Relaxed surfaces of Ba4Na2O5 (P-3m1)

Miller indices refer to the conventional cell with roughly a = 3.9 Å, c = 15.9 Å. A slab's termination, or an adsorbate's site, needn't be the most stable one. Unless it was free, the lattice is the bulk crystal's, which may come from another functional.

A (0001) slab (4 Ba, 2 Na and 5 O atoms), relaxed in r2SCAN+rVV10:
11
Lattice="3.8987 0 0 -1.9493 3.3763 0 0 0 30.1489" pbc="T T F"
Na 0 2.251 7.891
O 1.949 1.125 8.727
Ba 0 0 10.294
O 0 2.251 11.887
Ba 1.949 1.125 13.48
O 0 0 15.074
Ba 0 2.251 16.669
O 1.949 1.125 18.262
Ba 0 0 19.855
O 0 2.251 21.422
Na 1.949 1.125 22.257

A (01-13) slab (16 Ba, 8 Na and 20 O atoms), relaxed in r2SCAN+rVV10:
44
Lattice="3.8987 0 0 -1.9493 18.8387 0 0 0 26.1146" pbc="T T F"
Na 1.949 7.985 8.01
O 0 9.262 8.508
Ba 1.949 11.187 8.532
Ba 1.949 15.075 8.709
O 0 13.115 8.762
Ba 0 0.128 8.892
Ba 0 4.019 9.041
O 0 17.015 8.978
O 1.949 2.066 9.145
O 1.949 5.958 9.287
Na 0 7.254 9.734
Na 0 9.768 10.767
O 1.949 11.061 11.2
O 1.949 14.983 11.314
Ba 0 13.009 11.353
O 0 0.026 11.487
Ba 0 16.898 11.534
O 0 3.925 11.643
Ba 1.949 1.956 11.707
Ba 1.949 5.839 11.904
O 0 7.777 12.039
Na 1.949 9.071 12.526
Na 1.949 11.583 13.589
O 0 12.877 14.076
Ba 1.949 14.815 14.21
Ba 1.949 18.698 14.407
O 0 16.729 14.472
O 1.949 1.789 14.628
Ba 0 3.756 14.58
O 1.949 5.671 14.801
Ba 0 7.645 14.762
O 1.949 9.593 14.914
Na 0 10.886 15.348
Na 0 13.4 16.38
O 1.949 14.696 16.828
O 1.949 18.588 16.97
O 0 3.639 17.136
Ba 0 16.635 17.073
Ba 1.949 1.688 17.222
Ba 1.949 5.579 17.405
O 0 7.539 17.353
Ba 1.949 9.468 17.583
O 0 11.392 17.607
Na 1.949 12.67 18.105

A (01-14) slab (16 Ba, 8 Na and 20 O atoms), relaxed in r2SCAN+rVV10:
44
Lattice="3.8987 0 0 0 20.8493 0 0 0 24.8809" pbc="T T F"
Ba 0 3.502 8.016
O 1.949 5.354 8.063
Na 0 6.688 8.078
O 1.949 1.589 8.421
Ba 0 20.548 8.444
Ba 0 16.748 8.848
O 1.949 18.636 8.83
Na 0 9.825 8.989
Ba 0 12.962 9.184
O 1.949 14.827 9.216
O 1.949 11.042 9.368
O 0 7.813 10.226
Ba 1.949 5.804 10.535
O 0 3.872 10.629
Na 1.949 9.108 10.707
Ba 1.949 1.93 10.958
O 0 20.841 11.035
O 0 16.977 11.437
Ba 1.949 18.924 11.387
Na 1.949 11.772 11.552
O 0 13.126 11.829
Ba 1.949 15.072 11.782
Ba 0 7.965 13.099
O 1.949 9.91 13.052
Na 0 11.265 13.329
O 1.949 6.06 13.444
Ba 0 4.112 13.494
O 1.949 2.195 13.846
Ba 0 0.257 13.923
Na 0 13.928 14.174
Ba 0 17.233 14.346
O 1.949 19.164 14.252
O 1.949 15.223 14.655
O 0 11.994 15.513
O 0 8.209 15.665
Ba 1.949 10.074 15.697
Na 1.949 13.212 15.892
Ba 1.949 6.289 16.033
O 0 4.4 16.051
Ba 1.949 2.489 16.436
O 0 0.598 16.46
Na 1.949 16.348 16.803
O 0 17.683 16.818
Ba 1.949 19.535 16.865

A (01-12) slab (32 Ba, 16 Na and 40 O atoms), relaxed in r2SCAN+rVV10 with the first 32 atoms held:
88
Lattice="7.7973 0 0 0 17.2598 0 0 0 28.2288" pbc="T T F"
O 0 3.814 12.244
O 3.899 3.814 12.244
Na 0 9.777 12.155
Na 3.899 9.777 12.155
Ba 1.949 5.72 12.656
Ba 5.848 5.72 12.656
O 1.949 10.978 12.867
O 5.848 10.978 12.867
O 0 7.603 13.079
O 3.899 7.603 13.079
Ba 0 12.861 13.289
Ba 3.899 12.861 13.289
O 1.949 14.766 13.702
O 5.848 14.766 13.702
Na 1.949 8.804 13.791
Na 5.848 8.804 13.791
Ba 0 16.673 14.114
Ba 3.899 16.673 14.114
O 1.949 1.321 14.526
O 5.848 1.321 14.526
Ba 0 3.228 14.938
Ba 3.899 3.228 14.938
Na 1.949 11.097 15.262
Na 5.848 11.097 15.262
O 1.949 5.135 15.351
O 5.848 5.135 15.351
Ba 0 7.041 15.764
Ba 3.899 7.041 15.764
O 0 12.299 15.974
O 3.899 12.299 15.974
O 1.949 8.924 16.186
O 5.848 8.924 16.186
Ba 0 14.575 7.883
O 1.68 16.171 8.51
O 6.117 16.171 8.51
Ba 3.899 0.463 8.698
Ba 0 0.842 8.842
Na 1.94 8.428 9.129
Na 5.858 8.428 9.129
O 2.014 2.555 9.332
O 5.783 2.555 9.332
Ba 3.899 4.35 9.533
Ba 0 4.46 9.593
O 0 9.638 9.847
O 3.899 9.625 9.826
O 1.92 6.282 10.068
O 5.877 6.282 10.068
Ba 1.983 11.48 10.188
Ba 5.815 11.48 10.188
O 0 13.437 10.19
Na 3.899 7.446 10.727
Na 0 7.49 10.755
O 3.899 13.232 10.754
Ba 1.99 15.303 10.948
Ba 5.807 15.303 10.948
O 3.899 17.197 11.239
O 0 17.248 11.479
Ba 1.965 1.888 11.848
Ba 5.833 1.888 11.848
Ba 1.945 14.204 16.412
Ba 5.852 14.204 16.412
Na 3.899 10.105 16.84
O 3.899 16.084 16.767
Na 0 10.132 16.863
O 0 16.117 17.028
Ba 1.908 0.77 17.299
Ba 5.89 0.77 17.299
O 0 2.845 17.466
O 3.899 2.651 18.029
Ba 1.914 4.61 18.02
Ba 5.883 4.61 18.02
O 0 6.486 18.325
O 3.899 6.501 18.299
Na 3.899 12.34 18.28
Na 0 12.434 18.318
Ba 1.952 8.376 18.841
Ba 5.846 8.376 18.841
O 1.923 13.549 18.977
O 5.875 13.549 18.977
O 0 10.208 19.18
O 3.899 10.204 19.18
Ba 3.899 15.249 19.482
Ba 0 15.62 19.581
O 2.212 17.2 19.746
O 5.586 17.2 19.746
Na 1.93 11.411 19.898
Na 5.867 11.411 19.898
Ba 3.899 1.54 20.349

A (01-12) slab (32 Ba, 16 Na and 40 O atoms), relaxed in r2SCAN+rVV10:
88
Lattice="7.7973 0 0 0 17.2598 0 0 0 28.2288" pbc="T T F"
O 0 0.639 8.203
Ba 1.852 2.152 8.379
Ba 5.946 2.152 8.379
Na 0 9.752 8.768
Na 3.899 9.771 8.756
O 0 3.843 8.856
O 3.899 3.977 8.948
Ba 1.963 5.828 9.185
Ba 5.834 5.828 9.185
O 1.937 10.944 9.459
O 5.86 10.944 9.459
O 3.899 7.62 9.699
Ba 0 12.808 9.742
O 0 7.621 9.754
Ba 3.899 12.818 9.759
O 1.998 14.655 10.301
O 5.8 14.655 10.301
Ba 0 16.566 10.277
Na 1.952 8.823 10.407
Na 5.845 8.823 10.407
Ba 3.899 16.547 10.541
O 2.022 1.349 10.868
O 5.776 1.349 10.868
Ba 3.899 3.273 11.449
Ba 0 3.267 11.471
O 1.913 5.199 11.752
O 5.884 5.199 11.752
Na 1.951 11.113 11.783
Na 5.847 11.113 11.783
Ba 0 7.04 12.327
Ba 3.899 7.032 12.317
O 0 12.303 12.383
O 3.899 12.304 12.408
O 1.953 8.945 12.737
O 5.845 8.945 12.737
Ba 1.926 14.191 12.832
Ba 5.871 14.191 12.832
O 3.899 16.173 13.076
O 0 16.184 13.289
Na 0 10.121 13.403
Na 3.899 10.126 13.402
Ba 1.931 0.735 13.561
Ba 5.866 0.735 13.561
O 0 2.636 14.066
O 3.899 2.648 14.163
Ba 1.967 4.548 14.668
Ba 5.83 4.548 14.668
Na 0 12.418 14.827
Na 3.899 12.422 14.826
O 3.899 6.359 14.94
O 0 6.37 15.153
Ba 1.973 8.353 15.397
Ba 5.825 8.353 15.397
O 1.946 13.599 15.492
O 5.851 13.599 15.492
O 0 10.239 15.821
O 3.899 10.24 15.846
Ba 0 15.512 15.912
Ba 3.899 15.504 15.902
Na 1.948 11.43 16.446
Na 5.849 11.43 16.446
O 1.986 0.084 16.477
O 5.812 0.084 16.477
Ba 0 2.011 16.779
Ba 3.899 2.016 16.758
O 1.877 3.935 17.361
O 5.92 3.935 17.361
Ba 0 5.996 17.688
Na 1.946 13.721 17.822
Na 5.851 13.721 17.822
O 1.901 7.888 17.928
O 5.896 7.888 17.928
Ba 3.899 5.977 17.951
Ba 0 9.726 18.47
Ba 3.899 9.736 18.487
O 0 14.923 18.529
O 3.899 14.923 18.474
O 1.962 11.599 18.77
O 5.836 11.599 18.77
Ba 1.935 16.715 19.044
Ba 5.862 16.715 19.044
O 0 1.307 19.28
O 3.899 1.441 19.373
Na 0 12.773 19.473
Na 3.899 12.791 19.46
Ba 2.047 3.132 19.85
Ba 5.75 3.132 19.85
O 3.899 4.645 20.026

A (0001) slab (8 Ba, 4 Na and 10 O atoms), relaxed in r2SCAN+rVV10 with the first 12 atoms held:
22
Lattice="3.8987 0 0 -1.9493 3.3763 0 0 0 46.0329" pbc="T T F"
O 0 0 15.074
Ba 0 2.251 16.669
O 1.949 1.125 18.262
Ba 0 0 19.854
O 0 2.251 21.422
Na 1.949 1.125 22.249
Na 0 2.251 23.784
O 1.949 1.125 24.611
Ba 0 0 26.179
O 0 2.251 27.771
Ba 1.949 1.125 29.364
O 0 0 30.958
Na 0 2.251 7.891
O 1.949 1.125 8.727
Ba 0 0 10.294
O 0 2.251 11.887
Ba 1.949 1.125 13.48
Ba 0 2.251 32.553
O 1.949 1.125 34.146
Ba 0 0 35.739
O 0 2.251 37.306
Na 1.949 1.125 38.141

A (01-13) slab (24 Ba, 12 Na and 30 O atoms), relaxed in r2SCAN+rVV10 with the first 22 atoms held:
66
Lattice="3.8987 0 0 -1.9493 18.8387 0 0 0 31.8081" pbc="T T F"
Na 1.949 11.579 13.594
O 0 12.882 14.098
Ba 1.949 14.809 14.204
O 0 16.756 14.297
Ba 1.949 18.705 14.389
O 1.949 1.815 14.481
Ba 0 3.765 14.572
O 1.949 5.713 14.665
Ba 0 7.661 14.757
O 1.949 9.588 14.863
Na 0 10.89 15.368
Na 0 13.395 16.44
O 1.949 14.697 16.945
Ba 0 16.624 17.051
O 1.949 18.571 17.144
Ba 1.949 1.681 17.236
O 0 3.631 17.327
Ba 1.949 5.58 17.419
O 0 7.529 17.511
Ba 1.949 9.476 17.604
O 0 11.403 17.71
Na 1.949 12.705 18.215
Na 1.949 7.98 8
O 0 9.262 8.513
Ba 1.949 11.182 8.531
Ba 1.949 15.073 8.708
O 0 13.116 8.764
Ba 0 0.126 8.886
O 0 17.011 8.939
Ba 0 4.021 9.043
O 1.949 2.069 9.111
O 1.949 5.955 9.262
Na 0 7.256 9.737
Na 0 9.77 10.771
O 1.949 11.059 11.198
Ba 0 13.003 11.348
O 1.949 14.951 11.344
O 0 0.018 11.522
Ba 0 16.894 11.526
Ba 1.949 1.954 11.697
O 0 3.926 11.698
Ba 1.949 5.845 11.903
O 0 7.789 12.061
Na 1.949 9.072 12.515
Na 1.949 15.213 19.293
O 0 16.496 19.747
Ba 1.949 18.44 19.905
O 1.949 1.52 20.111
Ba 0 3.492 20.111
O 1.949 5.428 20.286
Ba 0 7.391 20.282
O 1.949 9.334 20.464
Ba 0 11.282 20.46
O 1.949 13.225 20.61
Na 0 14.515 21.037
Na 0 17.029 22.071
O 1.949 18.33 22.546
O 0 3.377 22.697
Ba 1.949 1.425 22.765
Ba 1.949 5.32 22.922
O 0 7.274 22.869
O 0 11.169 23.044
Ba 1.949 9.212 23.1
Ba 1.949 13.103 23.277
O 0 15.022 23.295
Na 1.949 16.305 23.808
